Relaxed surfaces of LaSe5TlSn3 (R3m)

Miller indices refer to the conventional cell with roughly a = 4.3 Å, c = 55.6 Å. A slab's termination, or an adsorbate's site, needn't be the most stable one. Unless it was free, the lattice is the bulk crystal's, which may come from another functional.

A (0001) slab (2 La, 10 Se, 6 Sn and 2 Tl atoms), relaxed in r2SCAN with the first 10 atoms held:
20
Lattice="4.3119 0 0 0 7.4684 0 0 0 34.2492" pbc="T T F"
Se 0 0 13.538
Se 2.156 3.734 13.538
Sn 0 2.489 14.992
Sn 2.156 6.224 14.992
Se 2.156 1.245 17.108
Se 0 4.979 17.108
Sn 0 0 18.582
Sn 2.156 3.734 18.582
Se 0 2.489 20.805
Se 2.156 6.224 20.805
Tl 0 0.019 8.185
Se 0 2.48 10.001
Se 2.156 6.227 9.984
Sn 2.156 1.286 11.45
Sn 0 4.923 11.424
La 2.156 1.233 22.484
La 0 4.996 22.513
Se 0 0.019 24.141
Se 2.156 3.703 24.21
Tl 0 2.385 25.997

A (11-20) slab (5 La, 25 Se, 15 Sn and 5 Tl atoms), relaxed in r2SCAN:
50
Lattice="7.4684 0 0 2.4895 18.6092 0 0 0 24.2637" pbc="T T F"
Se 2.512 1.56 7.796
Tl 4.818 3.983 7.869
Sn 7.191 11.036 7.929
Se 7.835 16.765 7.945
La 2.643 18.576 7.863
Se 7.354 6.082 7.993
Sn 2.093 7.493 8.007
Se 5.014 9.646 7.996
Se 2.636 13.233 8.032
Sn 4.792 14.701 7.975
Se 6.348 1.644 9.849
Se 6.251 13.12 9.768
Sn 8.773 14.892 9.832
Tl 1.216 3.9 9.913
Se 3.618 6.07 9.88
Sn 6.081 7.675 9.9
Se 8.637 9.535 9.861
Sn 3.686 11.249 9.92
Se 3.817 16.805 9.899
La 6.358 18.564 9.859
La 0.115 0.073 12.132
Se 2.652 1.548 12.132
Tl 4.918 4.073 12.132
Se 7.492 6.088 12.132
Sn 2.279 7.452 12.132
Se 5.157 9.72 12.132
Sn 7.406 11.001 12.132
Se 2.863 13.192 12.132
Sn 5.105 14.461 12.132
Se 7.653 17.045 12.132
Sn 3.686 11.249 14.343
Se 6.348 1.644 14.414
Tl 1.216 3.9 14.351
Se 3.618 6.07 14.384
Sn 6.081 7.675 14.363
Se 8.637 9.535 14.403
Sn 8.773 14.892 14.432
Se 3.817 16.805 14.365
La 6.358 18.564 14.405
Se 6.251 13.12 14.496
Se 2.636 13.233 16.232
Se 7.354 6.082 16.271
Sn 2.093 7.493 16.257
Se 5.014 9.646 16.268
Sn 7.191 11.036 16.335
Sn 4.792 14.701 16.289
Se 7.835 16.765 16.318
Tl 4.818 3.983 16.395
La 2.643 18.576 16.401
Se 2.512 1.56 16.468

A (0001) slab (1 La, 5 Se, 3 Sn and 1 Tl atoms), relaxed in r2SCAN with the first 4 atoms held:
10
Lattice="4.3119 0 0 -2.1559 3.7342 0 0 0 32.0684" pbc="T T F"
Sn 0 0 12.811
Se 0 2.489 14.927
Sn 2.156 1.245 16.401
Se 0 0 18.624
Se 0 0 7.766
Sn 0 2.489 9.082
Se 2.156 1.245 11.431
La 0 2.489 20.235
Se 2.156 1.245 22.037
Tl 0 0 23.981

A (1 0 -1 10) slab (4 La, 20 Se, 12 Sn and 4 Tl atoms), relaxed in r2SCAN with the first 20 atoms held:
40
Lattice="4.3119 0 0 0 22.3883 0 0 0 25.3536" pbc="T T F"
Se 2.156 7.139 10.924
Se 2.156 11.463 11.027
Tl 0 4.634 11.102
Se 2.156 15.815 11.111
Se 2.156 20.271 11.125
Sn 0 9.037 11.151
La 0 22.379 11.212
Se 2.156 2.072 11.318
Sn 0 13.364 11.253
Sn 0 17.732 11.326
Se 0 9.215 14.028
Se 0 13.539 14.13
Tl 2.156 6.71 14.206
Se 0 17.891 14.215
Se 0 22.347 14.229
La 2.156 2.067 14.316
Sn 2.156 11.114 14.255
Se 0 4.148 14.422
Sn 2.156 15.44 14.357
Sn 2.156 19.808 14.43
Tl 2.156 2.627 7.991
Se 0 4.955 8.078
Sn 2.156 6.823 8.16
Se 0 9.32 8.24
Sn 2.156 11.104 8.239
La 2.156 20.12 8.249
Sn 2.156 15.48 8.327
Se 0 22.193 8.256
Se 0 18.12 8.427
Se 0 13.698 8.454
Sn 0 13.178 16.987
Se 2.156 11.387 17.052
Se 2.156 15.755 17.112
Sn 0 17.554 17.057
Se 2.156 20.15 17.142
Sn 0 22.028 17.117
Tl 0 8.762 17.208
Se 2.156 2.161 17.297
La 0 4.32 17.311
Se 2.156 6.276 17.493

A (10-17) slab (8 La, 40 Se, 24 Sn and 8 Tl atoms), relaxed in r2SCAN with the first 30 atoms held:
80
Lattice="8.6237 0 0 -2.1559 20.548 0 0 0 29.1674" pbc="T T F"
Se 2.156 17.829 12.21
Se 6.468 17.829 12.21
Tl 0 20.394 12.384
Tl 4.312 20.394 12.384
Se 0 2.349 12.586
Se 4.312 2.349 12.586
Sn 2.156 4.192 13.098
Sn 6.468 4.192 13.098
Se 0 6.608 13.341
Se 4.312 6.608 13.341
Sn 2.156 8.453 13.852
Sn 6.468 8.453 13.852
Se 0 10.897 14.082
Se 4.312 10.897 14.082
Sn 2.156 12.76 14.584
Sn 6.468 12.76 14.584
Se 0 15.301 14.769
Se 4.312 15.301 14.769
La 2.156 17.371 15.173
La 6.468 17.371 15.173
Se 0 19.412 15.592
Se 4.312 19.412 15.592
Tl 0 1.43 15.765
Tl 4.312 1.43 15.765
Se 2.156 3.933 15.968
Se 6.468 3.933 15.968
Sn 0 5.775 16.48
Sn 4.312 5.775 16.48
Se 2.156 8.192 16.723
Se 6.468 8.192 16.723
Se 0.169 11.165 7.798
Se 4.143 11.165 7.798
Sn 2.156 9.393 8.044
Se -0.116 14.92 8.949
Se 4.427 14.92 8.949
La 2.156 13.018 9.033
Tl 6.464 19.003 9.038
La 6.468 12.71 9.081
Tl 2.157 19.02 9.052
Se 2.154 0.643 9.385
Se 6.467 0.643 9.387
Sn 0.003 2.497 9.826
Sn 4.307 2.495 9.825
Se 2.156 4.949 10.184
Se 6.468 4.952 10.174
Sn -0.009 6.68 10.517
Sn 4.32 6.679 10.517
Se 2.156 9.397 10.924
Se 6.468 9.367 10.953
Sn -0.042 11.072 11.351
Sn 4.354 11.072 11.35
La -0.009 15.739 11.734
La 4.321 15.738 11.734
Se 6.468 13.619 11.97
Se 2.156 13.653 11.973
Sn -0.025 10.138 17.307
Sn 4.337 10.138 17.306
Se 2.156 12.529 17.912
Se 6.468 12.485 17.859
Sn 0.025 14.437 18.137
Sn 4.286 14.438 18.138
Se 2.158 17.102 18.214
Se 6.466 17.024 18.326
La 0.03 19.199 18.491
La 4.282 19.202 18.491
Se 0.002 0.563 18.903
Se 4.309 0.598 18.927
Tl 2.141 3.043 19.082
Tl 6.482 3.048 19.085
Se -0.013 5.627 19.236
Se 4.325 5.621 19.236
Sn 6.465 7.405 19.484
Sn 2.159 7.488 19.501
Se 0.055 9.836 19.982
Se 4.256 9.835 19.981
Sn 2.156 11.562 20.478
Sn 6.468 12.004 20.566
Se -0.172 14.183 20.829
Se 4.484 14.184 20.829
Sn 6.467 15.951 21.043
